Relaxed structures from a DFT study of C on Si's site at the perfect screw dislocation in Si (Fd-3m)

They can include metastable forms and reference structures, such as a clean host or a free molecule. Learned potentials proposed many of the starting structures, and made any amorphous part.

The defect in the dipole's cell (CSi575), relaxed in r2SCAN:
576
Lattice="20.3435 -18.8596 1.9249 19.8426 18.8596 -1.9245 0 0 15.3992" pbc="T T T"
Si 28.894 9.802 -0.963
Si 13.281 8.976 -0.69
Si 26.657 9.068 -0.737
Si 13.278 6.618 -0.625
Si 15.495 9.798 -0.557
Si 24.409 13.008 -0.574
Si 17.76 5.884 -0.457
Si 24.44 5.925 -0.533
Si 19.969 9.045 -0.49
Si 22.192 9.847 -0.534
Si 15.487 12.164 -0.529
Si 22.184 12.206 -0.482
Si 19.98 6.688 -0.448
Si 17.712 12.945 -0.445
Si 17.791 3.528 -0.317
Si 17.686 15.299 -0.313
Si 19.899 16.109 -0.292
Si 19.813 18.46 -0.056
Si 13.571 -0.454 0.05
Si 15.736 0.365 -0.027
Si 39.013 0.387 -0.011
Si 5.589 0.439 0.082
Si 28.802 0.523 0.256
Si 24.648 -3.505 0.4
Si 13.505 -2.814 0.359
Si 5.485 2.785 0.359
Si 34.521 3.465 0.376
Si 26.869 -2.697 0.547
Si 32.303 2.645 0.493
Si 11.319 -3.706 0.642
Si 7.717 3.509 0.608
Si 11.308 -6.026 0.715
Si 7.71 5.885 0.704
Si 29.145 -6.666 0.843
Si 30.025 6.631 0.82
Si 30.028 8.999 0.903
Si 9.057 -6.696 1.04
Si 9.925 9.021 0.973
Si 9.925 6.656 1.051
Si 31.355 -5.885 1.185
Si 27.759 3.675 1.232
Si 27.768 5.993 1.162
Si 12.159 9.771 1.192
Si 25.547 9.846 1.236
Si 31.345 -3.506 1.278
Si 14.408 5.851 1.347
Si 25.544 12.211 1.299
Si 6.759 -2.668 1.379
Si 12.204 2.68 1.351
Si 16.627 6.662 1.44
Si 23.325 6.707 1.404
Si 16.615 9.025 1.39
Si 23.317 9.065 1.372
Si 18.841 9.816 1.433
Si 14.373 12.929 1.399
Si 4.538 -3.488 1.502
Si 33.577 -2.787 1.537
Si 25.572 2.792 1.526
Si 14.426 3.491 1.494
Si 21.104 5.905 1.483
Si 18.828 12.172 1.477
Si 21.048 12.973 1.466
Si 10.284 -0.551 1.604
Si 18.917 2.738 1.64
Si 21.129 3.548 1.617
Si 21.015 15.328 1.608
Si 33.481 -0.448 1.795
Si 25.51 0.435 1.843
Si 23.344 -0.381 1.92
Si 2.171 0.415 1.901
Si 12.404 0.354 1.884
Si 18.994 0.387 1.906
Si 35.696 0.363 1.911
Si 16.787 -0.432 1.955
Si 6.667 -0.342 2.03
Si 19.151 -16.123 2.175
Si 21.364 -15.308 2.199
Si 21.281 -3.539 2.211
Si 16.834 -2.786 2.186
Si 21.344 -12.953 2.329
Si 19.089 -6.702 2.338
Si 21.308 -5.894 2.35
Si 14.622 -3.594 2.289
Si 23.492 -2.723 2.259
Si 35.652 2.705 2.256
Si 4.357 3.572 2.284
Si 16.879 -12.223 2.368
Si 23.563 -12.149 2.407
Si 16.874 -9.866 2.42
Si 23.565 -9.791 2.44
Si 19.096 -9.059 2.379
Si 14.632 -5.951 2.417
Si 14.657 -13.033 2.453
Si 25.791 -6.627 2.517
Si 10.154 -2.777 2.51
Si 31.155 3.475 2.541
Si 12.415 -9.105 2.613
Si 25.785 -8.983 2.579
Si 12.418 -6.753 2.624
Si 28.042 -3.494 2.592
Si 28.027 -5.861 2.707
Si 8.812 2.867 2.656
Si 31.154 5.837 2.687
Si 28.816 0.552 2.797
Si 8.705 0.56 2.931
Si 28.898 9.81 2.888
Si 7.935 -5.874 3.032
Si 11.058 5.853 3.045
Si 32.504 -6.736 3.109
Si 28.91 2.858 3.072
Si 26.666 6.709 3.149
Si 26.665 9.067 3.139
Si 7.945 -3.504 3.153
Si 30.248 -2.766 3.236
Si 11.061 3.485 3.184
Si 13.282 6.641 3.231
Si 13.275 9.005 3.167
Si 24.441 5.931 3.326
Si 15.497 9.801 3.306
Si 22.191 9.839 3.312
Si 15.484 12.164 3.346
Si 24.406 12.997 3.263
Si 17.755 5.877 3.386
Si 19.977 6.68 3.397
Si 19.967 9.038 3.355
Si 22.183 12.197 3.362
Si 17.708 12.95 3.413
Si 34.702 -3.576 3.461
Si 3.385 -2.717 3.484
Si 15.566 2.7 3.475
Si 17.781 3.518 3.526
Si 24.46 3.577 3.451
Si 36.916 -2.78 3.558
Si 22.249 2.769 3.563
Si 17.679 15.305 3.55
Si 19.892 16.112 3.57
Si 26.781 -0.339 3.714
Si 3.217 -0.377 3.821
Si 36.859 -0.429 3.793
Si 15.612 0.356 3.831
Si 22.3 0.419 3.835
Si 39.065 0.386 3.84
Si 19.8 18.46 3.845
Si 13.385 -0.461 3.931
Si 20.109 -0.4 3.862
Si 5.391 0.433 3.901
Si 32.501 0.352 3.881
Si 22.489 -16.095 4.099
Si 18.027 -15.345 4.134
Si 17.956 -3.569 4.127
Si 20.167 -2.752 4.108
Si 24.639 -3.485 4.247
Si 13.492 -2.807 4.207
Si 30.381 -0.545 4.151
Si 5.47 2.793 4.21
Si 34.519 3.486 4.245
Si 18.006 -12.989 4.272
Si 24.685 -12.932 4.335
Si 20.226 -12.18 4.264
Si 20.221 -9.822 4.307
Si 15.757 -6.729 4.33
Si 22.44 -6.657 4.3
Si 17.975 -5.925 4.257
Si 13.54 -12.249 4.426
Si 15.758 -9.087 4.361
Si 22.443 -9.016 4.35
Si 24.662 -5.848 4.398
Si 26.858 -2.663 4.369
Si 32.299 2.678 4.377
Si 26.909 -12.15 4.507
Si 13.54 -9.895 4.495
Si 26.91 -9.794 4.521
Si 11.268 -5.91 4.55
Si 11.26 -3.533 4.455
Si 7.655 3.684 4.495
Si 7.668 6.005 4.57
Si 29.147 -6.682 4.698
Si 30.023 6.646 4.68
Si 29.139 -9.041 4.769
Si 9.929 9.031 4.826
Si 30.022 9.007 4.759
Si 9.054 -6.682 4.894
Si 9.921 6.671 4.897
Si 31.398 -6.017 5.024
Si 27.808 5.879 5.027
Si 31.411 -3.698 5.102
Si 27.815 3.504 5.121
Si 12.159 9.781 5.07
Si 25.534 9.868 5.083
Si 6.77 -2.703 5.199
Si 12.214 2.648 5.228
Si 14.408 5.835 5.194
Si 16.623 9.007 5.239
Si 23.313 9.066 5.223
Si 25.53 12.222 5.151
Si 4.546 -3.505 5.337
Si 14.434 3.471 5.347
Si 21.098 5.909 5.332
Si 16.63 6.646 5.29
Si 23.318 6.708 5.256
Si 18.847 9.81 5.281
Si 18.839 12.168 5.323
Si 14.368 12.952 5.276
Si 21.06 12.974 5.312
Si 33.59 -2.801 5.401
Si 25.583 2.788 5.379
Si 8.685 0.529 5.452
Si 18.91 2.741 5.486
Si 21.122 3.553 5.464
Si 21.033 15.33 5.452
Si 6.565 -0.377 5.731
Si 18.979 0.388 5.737
Si 25.704 0.446 5.663
Si 33.642 -0.452 5.76
Si 16.787 -0.433 5.762
Si 23.477 -0.37 5.765
Si 2.173 0.414 5.813
Si 35.808 0.361 5.783
Si 12.302 0.321 5.876
Si 19.159 -16.124 6.022
Si 21.372 -15.314 6.046
Si 16.828 -2.784 6.028
Si 14.617 -3.596 6.134
Si 21.296 -3.527 6.067
Si 23.514 -2.712 6.121
Si 35.671 2.703 6.104
Si 4.355 3.573 6.14
Si 21.352 -12.958 6.178
Si 16.884 -12.213 6.222
Si 19.101 -9.049 6.232
Si 19.096 -6.693 6.192
Si 21.317 -5.883 6.203
Si 14.663 -13.017 6.317
Si 23.572 -12.154 6.257
Si 16.88 -9.855 6.273
Si 23.566 -9.797 6.29
Si 14.633 -5.951 6.259
Si 12.409 -9.095 6.439
Si 25.793 -9.013 6.423
Si 12.41 -6.738 6.429
Si 25.788 -6.649 6.361
Si 28.011 -3.496 6.415
Si 8.82 2.753 6.361
Si 31.126 3.477 6.414
Si 10.164 -2.889 6.502
Si 31.14 5.842 6.545
Si 28.012 -5.862 6.55
Si 30.369 -0.575 6.68
Si 28.898 9.794 6.748
Si 10.265 -0.582 6.778
Si 7.922 -5.878 6.891
Si 30.258 -2.881 6.943
Si 11.041 5.847 6.886
Si 32.504 -6.723 7.009
Si 7.917 -3.508 7.031
Si 11.029 3.478 7.005
Si 26.658 6.722 6.954
Si 13.284 8.968 7.011
Si 26.658 9.07 6.963
Si 28.921 2.756 7.067
Si 13.279 6.612 7.075
Si 15.501 9.779 7.149
Si 24.411 13.007 7.124
Si 17.762 5.882 7.241
Si 24.443 5.925 7.169
Si 19.971 9.043 7.208
Si 22.194 9.845 7.164
Si 15.5 12.138 7.183
Si 22.187 12.204 7.216
Si 3.41 -2.721 7.325
Si 15.582 2.708 7.335
Si 24.456 3.57 7.301
Si 19.982 6.686 7.251
Si 17.719 12.939 7.258
Si 34.681 -3.538 7.355
Si 36.903 -2.774 7.426
Si 22.244 2.769 7.406
Si 17.792 3.526 7.381
Si 17.694 15.294 7.392
Si 19.906 16.107 7.411
Si 22.313 0.417 7.649
Si 13.571 -0.454 7.749
Si 3.365 -0.377 7.679
Si 20.099 -0.398 7.693
Si 26.683 -0.36 7.716
Si 36.808 -0.431 7.72
Si 32.377 0.31 7.692
Si 15.737 0.364 7.673
Si 39.016 0.385 7.732
Si 19.843 18.458 7.656
Si 5.591 0.439 7.78
Si 22.485 -16.091 7.96
Si 18.038 -15.339 7.981
Si 17.948 -3.563 7.975
Si 20.161 -2.75 7.954
Si 28.802 0.542 7.996
Si 18.014 -12.985 8.12
Si 20.232 -12.178 8.111
Si 17.969 -5.92 8.106
Si 24.658 -3.496 8.104
Si 13.505 -2.815 8.059
Si 5.485 2.784 8.057
Si 34.524 3.466 8.088
Si 24.688 -12.929 8.195
Si 20.226 -9.822 8.155
Si 15.754 -9.083 8.213
Si 22.447 -9.015 8.199
Si 15.749 -6.726 8.182
Si 22.444 -6.658 8.151
Si 24.667 -5.854 8.246
Si 32.3 2.649 8.195
Si 13.528 -12.235 8.281
Si 13.526 -9.871 8.344
Si 11.319 -3.707 8.342
Si 26.88 -2.68 8.251
Si 7.717 3.509 8.307
Si 26.904 -12.127 8.406
Si 26.909 -9.774 8.398
Si 11.308 -6.028 8.416
Si 7.71 5.885 8.403
Si 29.148 -6.661 8.543
Si 29.144 -9.027 8.621
Si 30.032 6.626 8.559
Si 30.032 8.997 8.626
Si 9.059 -6.702 8.744
Si 9.925 9.019 8.672
Si 9.925 6.654 8.75
Si 31.365 -5.9 8.886
Si 27.755 3.686 8.934
Si 27.767 6.002 8.867
Si 12.161 9.762 8.892
Si 25.547 9.846 8.937
Si 31.362 -3.528 8.984
Si 14.409 5.848 9.048
Si 25.544 12.211 8.999
Si 6.762 -2.67 9.077
Si 12.204 2.678 9.05
Si 16.63 6.652 9.141
Si 23.324 6.708 9.104
Si 16.622 9.01 9.092
Si 23.318 9.065 9.072
Si 18.844 9.81 9.133
Si 14.377 12.918 9.095
Si 4.542 -3.489 9.199
Si 25.575 2.796 9.233
Si 14.425 3.489 9.194
Si 21.104 5.906 9.183
Si 18.835 12.166 9.177
Si 21.054 12.969 9.165
Si 33.549 -2.708 9.303
Si 10.285 -0.552 9.302
Si 18.917 2.739 9.341
Si 21.129 3.549 9.317
Si 21.024 15.323 9.306
Si 23.374 -0.373 9.637
Si 2.191 0.417 9.605
Si 12.404 0.353 9.583
Si 18.994 0.388 9.607
Si 25.551 0.44 9.571
Si 16.786 -0.431 9.656
Si 6.672 -0.343 9.727
Si 35.621 0.364 9.672
Si 33.329 -0.341 9.829
Si 19.156 -16.121 9.877
Si 21.368 -15.305 9.899
Si 21.287 -3.535 9.913
Si 16.834 -2.785 9.887
Si 21.348 -12.948 10.031
Si 19.092 -6.699 10.038
Si 14.621 -3.593 9.99
Si 23.5 -2.718 9.963
Si 35.669 2.703 9.958
Si 4.361 3.576 9.983
Si 16.883 -12.222 10.069
Si 23.568 -12.142 10.108
Si 16.877 -9.864 10.121
Si 23.572 -9.781 10.141
Si 19.098 -9.056 10.08
Si 14.633 -5.949 10.119
Si 21.311 -5.89 10.051
Si 14.661 -13.031 10.156
Si 25.809 -6.604 10.217
Si 10.154 -2.778 10.21
Si 12.416 -9.101 10.32
Si 25.795 -8.967 10.278
Si 12.418 -6.751 10.328
Si 28.086 -3.44 10.299
Si 31.178 3.398 10.262
Si 28.052 -5.824 10.406
Si 8.813 2.867 10.355
Si 31.178 5.786 10.414
Si 28.918 0.561 10.513
Si 8.708 0.56 10.63
Si 28.897 9.814 10.596
Si 7.936 -5.875 10.733
Si 11.058 5.852 10.744
Si 32.509 -6.748 10.809
Si 28.908 2.868 10.771
Si 26.663 9.069 10.841
Si 7.946 -3.504 10.853
Si 30.32 -2.689 10.92
Si 11.061 3.484 10.883
Si 13.283 6.639 10.932
Si 26.663 6.712 10.852
Si 13.276 9.002 10.869
Si 24.439 5.932 11.027
Si 15.5 9.791 11.002
Si 22.191 9.839 11.012
Si 15.491 12.15 11.034
Si 24.407 12.997 10.964
Si 17.755 5.875 11.089
Si 19.976 6.68 11.097
Si 19.968 9.037 11.056
Si 22.184 12.197 11.064
Si 17.712 12.947 11.109
Si 34.703 -3.587 11.153
Si 3.391 -2.719 11.182
Si 15.565 2.7 11.176
Si 17.78 3.517 11.227
Si 24.459 3.578 11.155
Si 17.686 15.303 11.241
Si 36.916 -2.778 11.255
Si 22.248 2.769 11.264
Si 19.898 16.11 11.265
Si 26.859 -0.338 11.438
Si 3.235 -0.378 11.521
Si 36.875 -0.424 11.488
Si 15.608 0.357 11.53
Si 22.301 0.419 11.536
Si 39.081 0.388 11.535
Si 19.823 18.46 11.532
Si 13.382 -0.461 11.631
Si 20.109 -0.4 11.562
C 32.489 0.335 11.597
Si 5.402 0.435 11.599
Si 22.494 -16.093 11.798
Si 18.039 -15.344 11.832
Si 17.954 -3.571 11.827
Si 20.166 -2.753 11.807
Si 30.686 -0.408 11.776
Si 24.65 -3.481 11.946
Si 13.491 -2.806 11.908
Si 5.472 2.795 11.909
Si 34.492 3.401 11.929
Si 18.005 -12.991 11.974
Si 24.688 -12.929 12.034
Si 20.226 -12.179 11.966
Si 20.222 -9.822 12.007
Si 15.756 -6.733 12.031
Si 22.444 -6.655 12
Si 17.974 -5.927 11.957
Si 32.348 2.327 11.967
Si 13.541 -12.257 12.128
Si 15.756 -9.092 12.062
Si 22.445 -9.014 12.051
Si 24.668 -5.844 12.097
Si 26.874 -2.661 12.077
Si 26.911 -12.146 12.206
Si 13.539 -9.901 12.198
Si 26.913 -9.79 12.219
Si 11.259 -3.531 12.157
Si 7.657 3.686 12.194
Si 11.267 -5.907 12.252
Si 7.67 6.007 12.269
Si 29.149 -6.676 12.393
Si 30.027 6.629 12.378
Si 29.14 -9.036 12.465
Si 9.929 9.033 12.522
Si 30.024 8.997 12.458
Si 9.053 -6.679 12.599
Si 9.922 6.673 12.595
Si 31.397 -6.011 12.713
Si 27.806 5.878 12.726
Si 31.411 -3.691 12.779
Si 27.817 3.505 12.823
Si 12.157 9.79 12.768
Si 25.531 9.87 12.785
Si 6.771 -2.7 12.899
Si 12.214 2.649 12.928
Si 14.408 5.836 12.895
Si 16.622 9.009 12.94
Si 23.311 9.068 12.924
Si 25.53 12.224 12.853
Si 14.363 12.962 12.937
Si 4.548 -3.505 13.038
Si 33.566 -2.74 13.038
Si 14.434 3.472 13.047
Si 21.096 5.91 13.033
Si 16.629 6.648 12.992
Si 23.315 6.711 12.956
Si 18.846 9.811 12.981
Si 18.837 12.169 13.023
Si 21.059 12.974 13.013
Si 33.508 -0.339 13.136
Si 25.584 2.784 13.079
Si 8.688 0.531 13.153
Si 18.907 2.741 13.186
Si 21.119 3.555 13.164
Si 21.032 15.331 13.151
Si 6.568 -0.374 13.433
Si 18.972 0.387 13.433
Si 25.714 0.441 13.359
Si 35.738 0.365 13.411
Si 16.782 -0.434 13.459
Si 23.481 -0.373 13.459
Si 2.189 0.415 13.507
Si 12.302 0.323 13.577
Si 19.168 -16.123 13.721
Si 21.379 -15.313 13.746
Si 16.826 -2.786 13.727
Si 14.616 -3.598 13.834
Si 21.293 -3.532 13.764
Si 23.512 -2.715 13.816
Si 35.677 2.698 13.794
Si 4.357 3.574 13.84
Si 21.354 -12.957 13.878
Si 16.857 -12.25 13.922
Si 19.089 -9.065 13.932
Si 19.09 -6.704 13.891
Si 21.312 -5.891 13.901
Si 14.626 -13.078 14.014
Si 23.574 -12.153 13.957
Si 16.865 -9.883 13.972
Si 23.568 -9.796 13.989
Si 14.632 -5.953 13.959
Si 31.148 3.365 14.05
Si 12.408 -9.099 14.139
Si 25.795 -9.011 14.122
Si 12.409 -6.74 14.129
Si 25.791 -6.648 14.06
Si 28.019 -3.495 14.116
Si 8.821 2.755 14.061
Si 28.016 -5.862 14.25
Si 10.163 -2.886 14.203
Si 31.141 5.768 14.214
Si 30.41 -0.552 14.312
Si 10.267 -0.579 14.48
Si 7.918 -5.87 14.591
Si 30.265 -2.859 14.617
Si 11.042 5.85 14.586
Si 32.496 -6.711 14.703
Si 7.915 -3.502 14.732
Si 11.03 3.481 14.705
Si 26.656 6.72 14.653
Si 28.929 2.742 14.76
Si 34.681 -3.528 14.982
Si 3.409 -2.72 15.025
Si 15.582 2.708 15.035
Si 24.453 3.57 14.997
Si 36.905 -2.772 15.108
Si 22.24 2.767 15.103
Si 32.423 0.342 15.213
Si 36.803 -0.427 15.344
Si 22.299 0.414 15.334
Si 3.362 -0.377 15.381
Si 20.089 -0.402 15.385
Si 26.677 -0.375 15.41
Si 22.488 -16.091 15.66
Si 18.041 -15.34 15.677
Si 17.945 -3.568 15.672
Si 20.157 -2.754 15.651
Si 18.01 -12.989 15.819
Si 20.228 -12.181 15.809
Si 22.438 -6.664 15.849
Si 17.965 -5.926 15.804
Si 24.69 -12.93 15.894
Si 20.222 -9.826 15.854
Si 15.746 -9.096 15.91
Si 22.443 -9.02 15.897
Si 15.745 -6.735 15.88
Si 24.661 -5.863 15.944
Si 13.514 -12.261 15.974
Si 13.519 -9.89 16.04
Si 26.905 -12.127 16.105
Si 26.909 -9.776 16.097
Si 29.145 -9.03 16.32
